Relaxed structures: amorphous Sb38Ge30Te32

A learned potential made each cell by melting and quenching, and DFT then relaxed it at 0 K.

A cell of the glass, with its volume free (30 Ge, 38 Sb and 32 Te atoms), relaxed in r2SCAN+rVV10:
100
Lattice="14.5105 0 0 0 14.5105 0 0 0 14.5105" pbc="T T T"
Sb 3.294 5.312 0.137
Sb 2.981 13.647 0.338
Sb 5.009 3.001 0.731
Sb 8.437 7.643 0.711
Ge 12.397 9.668 1.008
Sb 1.886 10.741 1.143
Ge 0.588 2.32 1.246
Sb 0.409 6.727 1.234
Ge 7.997 10.276 1.207
Te 4.863 7.372 1.281
Ge 5.594 10.95 1.293
Sb 5.754 13.611 1.359
Te 8.804 3.641 1.617
Ge 11.352 4.858 1.582
Sb 10.833 13.851 1.845
Te 12.575 2.634 2.241
Te 2.524 0.917 2.729
Te 1.558 4.614 2.745
Ge 6.481 4.851 2.686
Ge 13.257 8.138 2.745
Sb 11.359 11.27 2.912
Te 0.26 12.485 2.924
Sb 2.503 8.504 3.13
Ge 9.298 7.668 3.218
Ge 9.042 10.122 3.42
Te 8.739 0.126 3.566
Sb 4.565 10.482 3.744
Sb 11.536 6.323 3.869
Te 7.174 6.795 4.44
Sb 0.118 9.889 4.383
Te 6.053 2.891 4.58
Sb 2.994 12.864 4.6
Te 12.915 14.216 4.778
Sb 7.621 11.887 4.867
Te 10.193 3.496 5.202
Sb 3.215 6.068 5.233
Ge 3.398 3.202 5.489
Ge 12.307 11.702 5.51
Ge 10.257 0.542 5.891
Te 14.389 3.462 5.926
Te 5.251 13.929 6.201
Ge 7.851 3.732 6.351
Sb 13.858 7.953 6.507
Te 11.059 8.27 6.464
Te 6.504 9.767 6.519
Ge 0.916 5.725 6.617
Te 2.254 10.923 6.733
Te 9.785 12.283 6.691
Te 1.365 0.197 7.155
Te 4.044 7.156 7.716
Te 8.098 1.47 7.784
Sb 7.493 6.082 7.808
Ge 13.933 12.707 7.826
Sb 11.509 4.103 7.921
Te 4.397 2.951 7.991
Sb 4.577 12.007 8.123
Ge 10.152 6.443 8.216
Ge 0.017 2.224 8.354
Sb 8.242 9.973 8.742
Te 12.064 0.05 8.886
Ge 14.044 8.787 9.025
Sb 1.758 6.093 9.114
Te 12.102 10.568 9.059
Ge 2.137 3.417 9.154
Ge 9.502 3.04 9.548
Sb 7.565 12.695 9.494
Sb 2.843 14.092 9.527
Sb 7.109 4.278 9.999
Te 6.089 8.681 10.145
Sb 1.787 9.709 10.095
Te 13.47 4.746 10.188
Ge 10.113 13.436 10.32
Te 0.695 12.395 10.354
Ge 10.7 7.252 10.52
Ge 13.151 7.283 10.731
Te 5.725 1.274 11.082
Ge 9.734 1.203 11.25
Ge 2.611 3.49 11.612
Sb 11.688 11.693 11.723
Sb 10.306 5.001 11.912
Te 4.102 5.602 11.865
Sb 9.934 9.403 11.945
Ge 6.581 12.163 11.97
Sb 13.875 1.378 12.123
Te 3.95 12.201 12.171
Sb 7.56 5.746 12.437
Sb 0.613 8.217 12.446
Sb 7.017 9.535 12.618
Ge 7.767 1.337 12.741
Sb 3.75 1.494 13.025
Te 11.3 1.783 13.228
Te 0.503 3.888 13.264
Sb 14.189 10.665 13.727
Ge 7.37 13.63 13.78
Ge 7.283 3.504 13.906
Sb 12.222 6.058 13.852
Sb 4.168 9.674 13.875
Ge 10.801 8.295 14.241
Sb 9.484 12.159 14.38
Te 14.332 14.315 14.388

A cell of the glass, with its volume free (30 Ge, 38 Sb and 32 Te atoms), relaxed in r2SCAN+rVV10:
100
Lattice="14.6064 0 0 0 14.6064 0 0 0 14.6064" pbc="T T T"
Te 14.212 4.235 0.305
Te 13.124 8.134 0.436
Ge 3.989 9.784 0.41
Te 11.458 1.258 0.465
Sb 3.965 4.57 0.518
Te 10.066 5.363 0.502
Te 6.023 11.496 0.494
Sb 3.371 14.105 0.498
Te 1.689 11.046 0.633
Te 12.597 12.152 0.761
Ge 5.712 6.496 1.418
Sb 4.944 1.69 1.564
Ge 1.185 0.382 1.745
Ge 1.005 8.249 1.703
Ge 11.721 3.703 1.8
Te 9.259 9.45 2.04
Sb 9.293 0.432 2.29
Ge 0.453 5.732 2.457
Ge 9.412 6.858 2.536
Sb 3.849 8.078 2.496
Ge 12.427 9.5 2.758
Sb 4.086 12.511 2.928
Sb 14.602 12.946 3.049
Ge 7.141 3.457 3.299
Ge 7.251 5.961 3.348
Te 2.696 4.693 3.42
Ge 12.956 4.995 3.624
Sb 6.041 14.56 3.57
Sb 2.333 1.822 3.81
Te 9.744 2.764 3.937
Te 0.262 9.436 4.022
Te 11.454 7.113 4.254
Te 12.971 0.291 4.376
Te 5.261 9.609 4.391
Sb 7.598 11.979 4.717
Ge 9.688 13.659 4.715
Te 2.152 13.296 4.964
Ge 4.521 1.162 5.515
Ge 0.232 1.732 5.473
Sb 6.712 7.443 5.53
Te 11.418 11.793 5.517
Te 6.027 3.338 5.765
Sb 9.297 9.872 5.758
Te 13.109 3.724 5.992
Te 0.497 6.743 6.117
Sb 8.862 1.137 6.376
Sb 4.395 6.063 6.665
Te 9.05 4.862 7.237
Sb 2.579 8.371 7.22
Sb 0.555 11.139 7.38
Sb 4.355 12.325 7.379
Sb 7.254 13.077 7.366
Te 12.889 9.37 7.638
Ge 1.055 0.866 7.667
Sb 11.416 1.247 7.845
Sb 10.726 7.03 7.977
Sb 3.677 0.394 8.225
Ge 0.198 5.367 8.368
Sb 13.789 13.606 8.371
Sb 8.598 10.733 8.565
Ge 0.886 3.011 9.007
Te 5.797 6.691 9.04
Sb 11.432 11.299 9.133
Te 7.024 2.203 9.229
Ge 12.516 5.571 9.324
Te 3.474 3.599 9.356
Ge 11.725 3.259 9.649
Ge 7.912 4.862 9.74
Sb 1.829 7.077 9.679
Sb 3.915 10.717 9.759
Ge 1.224 10.924 9.954
Te 10.276 14.279 9.975
Te 9.164 7.741 10.214
Ge 2.442 14.343 10.847
Ge 3.956 5.825 10.905
Ge 7.065 10.729 10.921
Sb 6.285 13.345 10.856
Te 13.894 2.484 11.015
Ge 8.728 1.431 11.111
Ge 4.914 2.029 11.15
Sb 0.105 13.098 11.069
Sb 0.376 8.845 11.34
Te 10.161 3.509 11.761
Te 12.833 6.099 11.884
Sb 11.551 10.532 11.94
Sb 3.908 12.44 12.058
Sb 10.703 7.782 12.613
Ge 8.93 10.927 12.594
Te 2.407 1.648 12.742
Sb 4.184 8.419 12.718
Ge 7.527 0.093 12.812
Te 5.943 4.018 12.767
Sb 11.696 13.6 13.039
Sb 6.718 7.292 13.636
Te 2.296 6.524 13.724
Ge 13.971 10.38 13.722
Sb 9.135 13.068 14.161
Sb 14.411 1.421 14.31
Ge 7.799 9.596 14.424
Sb 7.29 2.106 14.572

A cell of the glass, with its volume free (30 Ge, 38 Sb and 32 Te atoms), relaxed in r2SCAN+rVV10:
100
Lattice="14.6224 0 0 0 14.6224 0 0 0 14.6224" pbc="T T T"
Te 6.904 9.963 0.074
Ge 7.393 4.129 0.171
Ge 2.055 0.34 0.288
Sb 5.299 13.691 0.306
Te 14.167 7.431 0.441
Sb 11.222 7.11 0.63
Ge 4.977 8.461 0.982
Sb 14.375 1.527 1.169
Te 14.157 10.988 1.318
Sb 4.133 1.452 1.621
Te 11.5 10.185 1.78
Ge 5.876 11.613 2.098
Ge 6.634 6.977 2.158
Sb 3.487 10.198 2.431
Te 2.434 5.595 2.529
Te 6.325 4.392 2.561
Te 11.784 14.124 2.642
Ge 14.342 5.992 2.771
Sb 11.854 3.351 2.882
Sb 7.841 0.836 3.14
Sb 1.539 2.664 3.152
Te 10.948 6.085 3.332
Sb 9.302 12.962 3.323
Sb 8.539 8.396 3.578
Ge 0.696 11.018 3.854
Te 0.625 14.451 4.013
Sb 0.095 8.202 4.381
Te 4.649 13.196 4.412
Sb 11.836 9.016 4.47
Te 7.061 10.688 4.527
Sb 9.734 2.376 4.627
Ge 4.649 9.545 4.782
Sb 14.012 3.771 4.89
Te 5.095 6.943 5.021
Ge 6.184 0.501 5.236
Te 13.051 11.506 5.566
Ge 13.742 1.233 5.72
Ge 11.329 0.795 6.148
Sb 7.504 3.571 6.073
Te 4.435 2.3 6.196
Sb 7.539 7.844 6.231
Sb 10.188 13.007 6.174
Sb 2.577 14.394 6.512
Te 2.093 4.55 6.772
Sb 9.281 5.671 6.801
Te 1.79 11.483 6.826
Ge 4.022 10.146 7.116
Sb 0.509 7.335 7.196
Te 7.758 14.29 7.26
Te 11.16 8.336 7.409
Ge 13.518 9.558 7.513
Sb 0.143 0.448 8.029
Ge 8.415 2.134 8.139
Te 12.101 4.177 8.128
Ge 2.847 8.339 8.332
Ge 10.869 1.839 8.404
Sb 4.522 6.276 8.443
Te 8.344 10.546 8.501
Sb 5.727 11.769 8.557
Sb 0.887 3.093 8.923
Te 3.342 13.919 9.399
Te 8.347 5.515 9.477
Ge 1.156 11.986 9.609
Sb 3.526 2.208 9.818
Te 13.393 10.217 10.054
Sb 6.544 7.673 10.25
Ge 11.747 7.993 10.264
Ge 2.645 9.92 10.33
Sb 11.461 12.986 10.446
Sb 6.96 2.561 10.519
Ge 12.544 4.42 10.713
Te 3.174 5.209 10.726
Ge 10.976 1.062 10.861
Sb 5.141 10.554 11.115
Sb 8.978 11.55 11.092
Te 14.217 6.394 11.214
Te 6.972 14.389 11.198
Sb 13.488 2.029 11.438
Ge 9.325 2.674 11.867
Sb 10.318 5.195 11.928
Te 10.008 9.033 12.036
Ge 5.32 6.111 12.096
Te 0.269 13.307 12.254
Sb 4.105 13.066 12.352
Te 2.352 1.804 12.567
Te 1.886 8.862 12.632
Ge 5.879 3.81 12.886
Sb 12.504 12.014 13.026
Ge 0.329 5.362 13.583
Ge 3.857 7.361 13.677
Ge 7.482 0.121 13.798
Ge 13.727 3.234 13.832
Ge 3.884 3.232 14.189
Sb 2.008 12.331 14.29
Te 9.15 12.738 14.384
Sb 11.471 14.348 14.417
Sb 9.21 2.175 14.543
Sb 11.391 4.254 14.481
Ge 2.63 5.36 14.509
Te 8.109 6.655 14.507

A cell of the glass, with its volume free (30 Ge, 38 Sb and 32 Te atoms), relaxed in r2SCAN+rVV10:
100
Lattice="14.6201 0 0 0 14.6201 0 0 0 14.6201" pbc="T T T"
Te 1.347 2.769 0.276
Te 11.91 4.176 0.313
Te 12.627 0.227 0.384
Sb 9.025 12.976 0.393
Ge 13.763 7.658 0.512
Sb 6.312 8.945 0.451
Te 6.688 0.261 0.627
Sb 14.313 11.76 0.729
Sb 6.818 6.23 1.362
Sb 3.173 8.8 1.406
Ge 14.117 5.319 1.582
Ge 5.806 12.406 1.551
Ge 1.671 13.259 1.779
Sb 2.258 6.307 2.51
Ge 10.777 7.506 2.541
Sb 14.046 9.522 2.486
Sb 6.281 2.758 2.744
Te 3.69 1.543 2.803
Te 7.781 9.818 2.886
Sb 11.243 10.081 2.982
Ge 3.734 12.626 3.065
Ge 4.862 6.48 3.226
Ge 8.43 7.306 3.218
Ge 9.811 13.024 3.23
Te 9.976 1.099 3.509
Te 12.578 6.05 3.843
Sb 2.872 10.152 3.912
Te 7.11 12.985 3.93
Te 13.955 2.349 4.017
Sb 0.747 14.539 3.983
Te 13.111 12.863 4.171
Ge 7.479 0.932 4.251
Ge 2.565 3.584 4.337
Te 9.148 4.332 4.408
Ge 1.568 7.757 4.738
Te 5.198 4.459 4.927
Sb 5.224 8.603 4.868
Ge 13.74 8.178 5.262
Ge 4.175 13.953 5.303
Sb 8.03 6.527 5.748
Sb 11.7 10.116 5.866
Sb 0.75 11.259 6.286
Te 9.886 12.659 6.349
Ge 13.284 1.571 6.453
Ge 1.96 13.676 6.497
Ge 12.22 13.838 6.487
Te 6.835 1.37 6.731
Sb 9.388 2.642 6.713
Sb 3.327 7.304 6.717
Te 4.924 11.668 6.677
Te 2.74 2.689 6.898
Sb 0.2 5.221 7.018
Sb 10.192 7.99 7.164
Te 7.972 9.724 7.361
Te 12.357 3.782 7.5
Ge 0.813 1.03 7.592
Sb 2.859 10.001 7.838
Te 13.846 7.661 7.987
Te 13.448 12.452 8.401
Te 8.211 4.421 8.558
Sb 6.299 12.922 8.833
Te 10.545 0.8 9.27
Ge 0.976 4.626 9.499
Sb 6.565 8.426 9.461
Te 4.328 0.025 9.84
Te 4.74 4.385 9.909
Sb 2.044 12.963 9.933
Sb 10.491 5.164 10.02
Sb 2.858 6.484 10.021
Sb 10.889 9.315 10.15
Sb 9.41 11.864 10.091
Sb 1.119 1.989 10.181
Ge 5.814 10.827 10.439
Sb 3.205 10.509 10.941
Ge 10.982 2.699 10.988
Sb 11.63 13.428 11.068
Te 7.487 1.323 11.268
Ge 8.623 8.23 11.256
Ge 13.429 2.681 11.455
Te 13.943 5.284 11.503
Ge 6.183 5.189 11.987
Te 12.494 10.482 12.304
Sb 7.44 11.937 12.32
Te 0.552 13.778 12.292
Sb 8.839 5.802 12.37
Ge 2.842 3.483 12.537
Te 4.988 7.476 12.664
Sb 2.307 6.208 12.85
Sb 0.261 8.5 12.771
Ge 5.369 1.015 12.879
Sb 9.396 2.263 13.139
Ge 8.223 9.594 13.243
Ge 10.56 14.467 13.407
Te 3.69 11.667 13.623
Ge 13.555 2.403 13.907
Te 5.163 3.642 13.953
Sb 2.525 0.013 14.191
Ge 1.614 10.198 14.386
Sb 10.503 10.272 14.43
Sb 11.168 7.382 14.528

A cell of the glass, with its volume free (30 Ge, 38 Sb and 32 Te atoms), relaxed in r2SCAN+rVV10:
100
Lattice="14.6185 0 0 0 14.6185 0 0 0 14.6185" pbc="T T T"
Ge 0.595 1.55 0.123
Ge 4.071 11.252 0.083
Te 9.537 13.81 0.398
Sb 8.038 2.999 0.617
Te 5.568 6.789 0.629
Ge 8.73 9.004 0.906
Sb 14.269 9.148 0.878
Sb 3.991 2.839 1.178
Sb 11.688 1.097 1.387
Sb 2.522 9.542 1.421
Te 11.124 10.175 1.491
Ge 6.041 4.437 1.74
Te 1.864 5.646 1.662
Te 13.916 3.166 1.756
Sb 10.286 4.951 1.756
Te 5.776 12.131 1.835
Sb 1.826 14.455 1.876
Te 12.81 6.861 2.269
Sb 13.762 13.441 2.424
Sb 3.772 7.327 2.83
Ge 8.302 1.413 2.923
Ge 14.319 10.823 3.016
Sb 8.665 13.319 3.095
Te 8.091 8.448 3.466
Te 2.262 11.337 3.553
Sb 2.478 2.487 3.748
Sb 5.733 10.017 3.731
Te 10.623 2.27 3.819
Ge 0.074 5.54 3.763
Sb 4.471 0.486 4.324
Sb 6.528 4.836 4.377
Sb 11.118 13.15 4.709
Sb 11.314 8.491 4.854
Ge 13.9 9.373 5.032
Te 6.793 2.041 5.103
Te 3.8 4.826 5.144
Te 1.237 7.682 5.103
Sb 6.724 12.173 5.392
Ge 10.576 10.843 6.047
Sb 13.48 1.688 6.063
Te 0.459 13.18 6.206
Te 1.39 2.801 6.69
Sb 9.733 4.494 6.701
Sb 4.746 8.033 6.793
Te 10.211 0.042 6.941
Sb 7.604 8.132 6.879
Te 4.259 11.91 6.915
Sb 3.304 0.118 7.024
Ge 11.135 6.794 6.985
Ge 8.263 10.743 6.983
Ge 14.461 10.785 7.002
Ge 12.134 3.535 7.536
Te 13.558 5.779 7.469
Ge 5.138 5.355 7.587
Ge 12.214 11.132 7.89
Te 5.607 1.366 8.349
Sb 14.097 0.426 8.581
Ge 11.938 13.467 8.594
Sb 7.924 4.494 9.001
Ge 7.691 12.024 9.027
Sb 1.466 10 9.134
Ge 10.492 7.522 9.228
Ge 4.128 9.152 9.172
Ge 5.251 11.42 9.358
Te 3.229 5.211 9.502
Sb 7.864 7.362 9.637
Ge 11.419 9.736 9.706
Sb 8.159 0.031 9.801
Te 12.256 2.472 9.923
Sb 3.567 1.327 10.351
Ge 9.511 11.11 10.39
Sb 0.916 12.483 10.563
Sb 13.785 5.094 10.673
Sb 0.191 7.982 10.832
Ge 11.305 6.011 10.966
Te 10.718 13.41 10.976
Sb 4.456 7.249 11.062
Sb 3.889 13.087 11.06
Ge 9.423 4.429 11.27
Te 6.867 13.609 12.032
Te 5.458 2.596 12.139
Sb 12.733 9.651 12.071
Te 8.928 9.478 12.261
Te 9.496 2.131 12.444
Te 1.494 2.791 12.643
Te 2.224 7.671 12.738
Te 7.898 5.765 12.984
Ge 11.623 7.361 12.975
Te 5.499 9.951 12.992
Te 13.337 0.422 13.233
Sb 0.887 11.461 13.323
Ge 3.563 4.319 13.513
Te 13.762 5.917 13.595
Ge 11.18 11.732 13.947
Sb 2.961 13.533 13.931
Ge 7.706 11.017 14.126
Sb 11.738 3.472 14.328
Sb 5.74 0.919 14.438
Ge 13.443 12.726 14.464
Ge 9.742 6.877 14.572

A cell of the glass, with its volume free (30 Ge, 38 Sb and 32 Te atoms), relaxed in r2SCAN+rVV10:
100
Lattice="14.5659 0 0 0 14.5659 0 0 0 14.5659" pbc="T T T"
Ge 7.449 8.523 0.138
Te 5.807 10.924 0.144
Te 13.396 2.045 0.227
Te 9.05 5.928 0.184
Sb 0.971 12.971 0.218
Sb 8.385 2.159 0.315
Ge 3.797 7.227 0.927
Sb 8.022 12.877 1.044
Ge 1.17 3.893 1.149
Te 10.377 0.353 1.179
Sb 14.563 7.601 1.701
Te 2.339 10.178 1.7
Sb 11.61 10.803 1.745
Te 13.173 5.093 2.099
Sb 9.457 8.98 2.129
Te 4.961 14.035 2.61
Sb 2.631 0.911 2.82
Te 2.352 5.883 2.805
Te 5.715 7.844 2.795
Sb 4.95 10.724 2.864
Ge 8.572 5.578 3.04
Te 13.766 12.994 3.093
Te 10.019 3.368 3.456
Te 5.824 3.977 3.508
Ge 0.724 10.887 3.701
Sb 10.813 7.129 3.801
Sb 10.385 12.198 4.005
Te 8.113 10.467 4.146
Sb 7.694 1.888 4.191
Te 13.668 8.833 4.17
Ge 3.806 2.589 4.536
Te 14.469 2.578 4.688
Sb 3.769 8.04 5.163
Sb 1.143 14.53 5.261
Te 11.44 0.647 5.572
Sb 2.14 4.382 5.792
Te 2.022 11.586 5.834
Ge 13.333 13.333 5.915
Sb 11.694 4.886 6.145
Sb 5.315 13.199 6.055
Sb 7.606 6.677 6.213
Te 8.133 13.49 6.21
Sb 10.026 8.43 6.311
Sb 11.805 10.927 6.289
Ge 4.639 1.259 6.463
Te 5.623 9.604 6.57
Ge 7.974 2.758 6.725
Sb 4.709 5.623 6.85
Sb 13.061 2.455 7.152
Ge 9.253 4.761 7.205
Ge 2.479 0.749 7.439
Ge 5.747 3.164 7.622
Sb 1.774 8.514 7.621
Sb 12.317 7.204 7.788
Ge 8.265 0.764 8.09
Te 1.739 3.064 8.347
Sb 10.192 12.047 8.465
Ge 7.366 7.156 8.879
Sb 5.261 12.691 8.931
Te 10.691 0.545 9.109
Sb 8.345 9.722 9.133
Sb 2.393 13.258 9.134
Sb 4.076 9.326 9.179
Te 1.093 6.319 9.344
Te 14.143 10.153 9.334
Te 13.771 13.74 9.273
Ge 9.012 5.446 9.599
Sb 4.832 6.567 9.627
Ge 6.572 0.264 9.818
Sb 5.696 2.787 10.33
Sb 11.364 6.387 10.408
Sb 11.97 11.493 10.749
Te 13.464 3.198 10.876
Sb 10.373 9.031 11.047
Sb 2.581 0.728 11.165
Ge 7.996 3.915 11.247
Ge 14.436 0.739 11.254
Sb 0.073 8.089 11.307
Ge 1.27 11.469 11.424
Sb 7.084 11.063 11.461
Ge 9.946 0.225 11.662
Ge 7.747 13.731 11.663
Te 2.652 9.181 11.902
Sb 3.171 4.37 12.202
Te 6.204 7.579 12.341
Ge 9.581 2.497 12.54
Ge 11.928 3.36 12.986
Te 3.194 13.193 12.973
Ge 8.902 9.872 13.098
Ge 7.04 5.237 13.165
Ge 11.248 13.682 13.448
Ge 13.659 14.403 13.437
Te 0.874 5.669 13.619
Te 14.197 10.774 13.582
Sb 6.556 0.113 13.876
Ge 12.653 5.527 14.095
Ge 4.789 5.104 14.263
Ge 10.05 11.686 14.299
Te 12.105 8.077 14.395
Te 3.649 2.66 14.455
